Relaxed structures: Fm-3m TiN(100) on P42/mnm MgTa2O6(100)

10 cells of TiN(100) on 2 of MgTa2O6(100), with [021] along [001]; the film is strained by −0.6% and −3.0% in the plane and +0.8% along its normal. The learned potential PET-MAD placed the film on the substrate, for up to three pairs of terminations. DFT then relaxed up to 6 Å on each side of the interface, with the rest of the substrate held and the rest of the film rigid, and the same atoms of each slab alone.

The interface (16 Mg, 60 N, 96 O, 32 Ta and 60 Ti atoms), relaxed in r2SCAN+rVV10:
264
Lattice="0 9.1756 0 -9.4115 0 0 0 0 44.8" pbc="T T F"
O -6.583 2.908 6.63
O -1.877 2.908 6.63
O -6.588 6.266 6.626
O -1.882 6.266 6.626
O -6.279 0 6.763
O -1.573 0 6.763
Mg -7.057 4.588 7.605
Mg -2.352 4.588 7.605
Ta -6.952 1.528 7.735
Ta -2.246 1.528 7.735
Ta -6.952 7.645 7.733
Ta -2.247 7.645 7.733
O -8.205 9.173 8.35
O -3.499 9.173 8.35
O -8.175 2.949 8.589
O -3.469 2.949 8.589
O -8.171 6.227 8.594
O -3.465 6.227 8.594
O -5.72 1.589 9.144
O -1.014 1.589 9.144
O -5.719 7.586 9.142
O -1.013 7.586 9.142
O -5.669 4.588 9.176
O -0.963 4.588 9.176
Mg -9.374 -0.001 10.02
Mg -4.668 -0.001 10.02
Ta -9.398 3.071 10.052
Ta -4.692 3.071 10.052
Ta -9.397 6.106 10.053
Ta -4.691 6.106 10.053
O -8.511 4.588 10.941
O -3.806 4.588 10.941
O -8.469 1.605 10.985
O -3.764 1.605 10.985
O -8.471 7.571 10.986
O -3.765 7.571 10.986
O -6.168 0 11.508
O -1.462 0 11.508
O -6.128 2.977 11.46
O -1.422 2.977 11.46
O -6.129 6.199 11.46
O -1.423 6.199 11.46
Ta -7.059 1.539 12.405
Ta -2.353 1.539 12.405
Mg -7.059 4.588 12.405
Mg -2.353 4.588 12.405
Ta -7.059 7.637 12.405
Ta -2.353 7.637 12.405
O -7.955 0 13.302
O -3.25 0 13.302
O -8.009 2.984 13.355
O -3.303 2.984 13.355
O -8.009 6.192 13.355
O -3.303 6.192 13.355
O -5.656 1.604 13.808
O -0.95 1.604 13.808
O -5.656 7.571 13.808
O -0.95 7.571 13.808
O -5.603 4.588 13.861
O -0.897 4.588 13.861
Mg -4.706 0 14.758
Mg 0 0 14.758
Ta -4.706 3.049 14.758
Ta 0 3.049 14.758
Ta -4.706 6.127 14.758
Ta 0 6.127 14.758
O -8.461 1.604 15.708
O -3.756 1.604 15.708
O -8.515 4.588 15.655
O -3.809 4.588 15.655
O -8.461 7.571 15.708
O -3.756 7.571 15.708
O -6.162 0 16.214
O -1.456 0 16.214
O -6.108 2.984 16.161
O -1.403 2.984 16.161
O -6.108 6.192 16.161
O -1.403 6.192 16.161
Ta -7.059 1.539 17.111
Ta -2.353 1.539 17.111
Mg -7.059 4.588 17.111
Mg -2.353 4.588 17.111
Ta -7.059 7.637 17.111
Ta -2.353 7.637 17.111
O -7.955 0 18.008
O -3.25 0 18.008
O -8.009 2.984 18.061
O -3.303 2.984 18.061
O -8.009 6.192 18.061
O -3.303 6.192 18.061
O -5.656 1.604 18.514
O -0.95 1.604 18.514
O -5.656 7.571 18.514
O -0.95 7.571 18.514
O -5.603 4.588 18.567
O -0.897 4.588 18.567
Mg -4.706 0 19.464
Mg 0 0 19.464
Ta -4.706 3.049 19.464
Ta 0 3.049 19.464
Ta -4.706 6.127 19.464
Ta 0 6.127 19.464
O -8.463 1.608 20.401
O -8.531 4.59 20.386
O -3.823 4.59 20.387
O -8.488 7.552 20.441
O -3.76 7.577 20.394
O -3.775 1.628 20.454
O -6.141 3.019 20.873
O -1.377 2.958 20.944
O -6.089 6.204 20.941
O -1.438 6.174 20.887
O -6.153 9.145 20.942
O -1.449 0.041 20.961
Ta -7.02 1.5 21.75
Mg -7.041 4.588 21.834
Mg -2.344 4.591 21.811
Ta -7.07 7.62 21.85
Ta -2.34 7.68 21.765
Ta -2.366 1.553 21.866
O -3.3 0.017 22.729
O -7.996 9.174 22.71
O -8.069 2.964 22.768
O -3.345 3.033 22.794
O -8.057 6.143 22.808
O -3.404 6.297 22.787
O -5.714 1.767 23.174
O -1.003 7.446 23.203
O -1.089 4.409 23.432
O -5.828 7.653 23.386
O -1.107 1.501 23.468
O -5.819 4.761 23.555
Ta -0.056 5.896 24.034
Mg -4.801 0.222 24.139
Ta -4.694 3.284 24.087
Ta -9.221 2.765 24.211
Mg -9.393 8.956 24.174
Ta -4.56 6.394 24.259
O -3.813 4.813 25.072
O -8.476 1.352 25.167
O -8.783 4.33 25.245
O -4.053 7.898 25.25
O -4.639 1.972 25.4
O -9.381 7.108 25.438
N -6.015 0.224 27.359
Ti -7.926 1.202 27.412
Ti -5.041 2.044 27.428
N -0.396 2.107 27.416
N -6.945 3.013 27.38
N -1.318 4.845 27.395
N -5.089 6.617 27.398
N -2.232 7.584 27.441
Ti -4.099 8.441 27.433
N -3.157 1.14 27.458
N -4.131 3.89 27.524
Ti -8.838 3.985 27.458
Ti -3.178 5.705 27.54
N -7.868 5.775 27.477
Ti -0.357 6.722 27.451
N -8.826 8.549 27.498
Ti -1.316 0.258 27.61
Ti -2.252 2.994 27.596
Ti -6.011 4.813 27.6
Ti -6.959 7.591 27.578
N -7.892 1.165 29.514
N -5.074 2.077 29.537
N -8.828 3.924 29.536
N -0.359 6.688 29.545
N -4.131 8.494 29.525
Ti -6.009 0.267 29.563
N -1.306 0.259 29.571
Ti -3.222 1.137 29.599
Ti -0.336 2.108 29.59
Ti -6.949 2.978 29.576
N -2.24 2.993 29.566
Ti -4.139 3.891 29.616
N -6.015 4.836 29.567
Ti -1.289 4.861 29.588
Ti -7.919 5.746 29.602
N -3.189 5.737 29.55
Ti -5.055 6.68 29.592
N -6.945 7.588 29.555
Ti -2.24 7.572 29.597
Ti -8.824 8.518 29.602
Ti -8.833 3.917 31.649
Ti -4.128 8.5 31.648
N -6.01 0.247 31.71
Ti -1.303 0.249 31.657
Ti -7.892 1.174 31.651
N -3.189 1.163 31.725
Ti -5.069 2.073 31.662
N -0.361 2.085 31.72
N -6.95 2.999 31.715
Ti -2.244 3.001 31.656
N -4.127 3.913 31.733
Ti -6.011 4.83 31.659
N -1.304 4.837 31.721
N -7.895 5.755 31.726
Ti -3.189 5.755 31.651
N -5.068 6.669 31.719
Ti -0.362 6.67 31.664
Ti -6.949 7.592 31.651
N -2.245 7.587 31.724
N -8.832 8.508 31.727
Ti -6.01 0.248 33.836
N -1.303 0.247 33.803
N -7.891 1.164 33.803
Ti -3.187 1.165 33.836
N -5.068 2.082 33.803
Ti -0.363 2.083 33.836
Ti -6.952 3 33.836
N -2.244 2.999 33.803
N -8.832 3.917 33.803
Ti -4.128 3.918 33.836
N -6.009 4.835 33.803
Ti -1.305 4.835 33.836
Ti -7.893 5.753 33.836
N -3.186 5.752 33.803
Ti -5.069 6.671 33.836
N -0.362 6.67 33.803
N -6.95 7.587 33.803
Ti -2.246 7.588 33.836
Ti -8.834 8.506 33.836
N -4.127 8.505 33.803
N -6.011 0.246 35.946
Ti -1.307 0.246 35.924
Ti -7.895 1.163 35.924
N -3.188 1.163 35.946
Ti -5.072 2.081 35.924
N -0.364 2.081 35.946
N -6.952 2.999 35.946
Ti -2.248 2.998 35.924
Ti -8.836 3.916 35.924
N -4.129 3.916 35.946
Ti -6.013 4.834 35.924
N -1.306 4.834 35.946
N -7.894 5.751 35.946
Ti -3.19 5.751 35.924
N -5.07 6.669 35.946
Ti -0.366 6.669 35.924
Ti -6.954 7.586 35.924
N -2.247 7.586 35.946
N -8.835 8.504 35.946
Ti -4.131 8.504 35.924
Ti -6.01 0.245 37.945
Ti -3.187 1.163 37.945
Ti -0.363 2.08 37.945
Ti -6.952 2.998 37.945
Ti -4.128 3.916 37.945
Ti -1.305 4.833 37.945
Ti -7.893 5.751 37.945
Ti -5.069 6.668 37.945
Ti -2.246 7.586 37.945
Ti -8.834 8.503 37.945
N -1.304 0.247 38.149
N -7.892 1.165 38.149
N -5.069 2.083 38.149
N -2.245 3 38.149
N -8.833 3.918 38.149
N -6.01 4.835 38.149
N -3.186 5.753 38.149
N -0.363 6.67 38.149
N -6.951 7.588 38.149
N -4.127 8.505 38.149

The strained slab of Fm-3m TiN(100) alone (60 N and 60 Ti atoms), relaxed in r2SCAN+rVV10:
120
Lattice="0 9.1756 0 -9.4115 0 0 0 0 24" pbc="T T F"
N -6.018 0.257 6.631
N -3.194 1.174 6.631
N -0.371 2.092 6.631
N -6.959 3.009 6.631
N -4.136 3.927 6.631
N -1.312 4.845 6.631
N -7.9 5.762 6.631
N -5.077 6.68 6.631
N -2.253 7.597 6.631
N -8.841 8.515 6.631
Ti -1.312 0.257 6.821
Ti -7.9 1.174 6.821
Ti -5.077 2.092 6.821
Ti -2.253 3.01 6.821
Ti -8.841 3.927 6.821
Ti -6.018 4.845 6.821
Ti -3.194 5.762 6.821
Ti -0.371 6.68 6.821
Ti -6.959 7.597 6.821
Ti -4.135 8.515 6.821
N -1.312 0.257 8.809
N -7.9 1.175 8.809
N -5.076 2.092 8.809
N -2.253 3.01 8.809
N -8.841 3.927 8.809
N -6.017 4.845 8.809
N -3.194 5.762 8.809
N -0.37 6.68 8.809
N -6.959 7.597 8.809
N -4.135 8.515 8.809
Ti -6.017 0.257 8.858
Ti -3.194 1.175 8.858
Ti -0.37 2.092 8.858
Ti -6.959 3.01 8.858
Ti -4.135 3.927 8.858
Ti -1.311 4.845 8.858
Ti -7.9 5.762 8.858
Ti -5.076 6.68 8.858
Ti -2.253 7.597 8.858
Ti -8.841 8.515 8.858
Ti -1.311 0.257 10.904
Ti -7.899 1.175 10.904
Ti -5.076 2.092 10.904
Ti -2.253 3.01 10.904
Ti -8.84 3.928 10.904
Ti -6.017 4.845 10.904
Ti -3.194 5.763 10.904
Ti -0.37 6.68 10.904
Ti -6.958 7.598 10.904
Ti -4.135 8.515 10.904
N -6.017 0.257 10.976
N -3.194 1.175 10.976
N -0.37 2.092 10.976
N -6.958 3.01 10.976
N -4.135 3.927 10.976
N -1.311 4.845 10.976
N -7.899 5.763 10.976
N -5.076 6.68 10.976
N -2.253 7.598 10.976
N -8.841 8.515 10.976
Ti -6.018 0.258 13.083
N -1.311 0.257 13.05
N -7.899 1.174 13.05
Ti -3.194 1.175 13.083
N -5.075 2.092 13.05
Ti -0.371 2.093 13.083
Ti -6.959 3.01 13.083
N -2.252 3.01 13.05
N -8.84 3.927 13.05
Ti -4.136 3.928 13.083
N -6.016 4.845 13.05
Ti -1.312 4.846 13.083
Ti -7.9 5.763 13.083
N -3.193 5.762 13.05
Ti -5.077 6.681 13.083
N -0.369 6.68 13.05
N -6.958 7.597 13.05
Ti -2.253 7.598 13.083
Ti -8.841 8.516 13.083
N -4.134 8.515 13.05
N -6.019 0.256 15.194
Ti -1.315 0.256 15.171
Ti -7.903 1.173 15.171
N -3.195 1.173 15.194
Ti -5.079 2.091 15.171
N -0.372 2.091 15.194
N -6.96 3.009 15.194
Ti -2.256 3.009 15.171
Ti -8.844 3.926 15.171
N -4.136 3.926 15.194
Ti -6.02 4.844 15.171
N -1.313 4.844 15.194
N -7.901 5.761 15.194
Ti -3.197 5.761 15.171
N -5.077 6.679 15.194
Ti -0.374 6.679 15.171
Ti -6.962 7.596 15.171
N -2.254 7.596 15.194
N -8.842 8.514 15.194
Ti -4.138 8.514 15.171
Ti -6.018 0.255 17.192
Ti -3.194 1.173 17.192
Ti -0.371 2.091 17.192
Ti -6.959 3.008 17.192
Ti -4.136 3.926 17.192
Ti -1.312 4.843 17.192
Ti -7.9 5.761 17.192
Ti -5.077 6.678 17.192
Ti -2.253 7.596 17.192
Ti -8.841 8.513 17.192
N -1.311 0.257 17.396
N -7.899 1.175 17.396
N -5.076 2.092 17.396
N -2.252 3.01 17.396
N -8.841 3.928 17.396
N -6.017 4.845 17.396
N -3.194 5.763 17.396
N -0.37 6.68 17.396
N -6.958 7.598 17.396
N -4.135 8.515 17.396
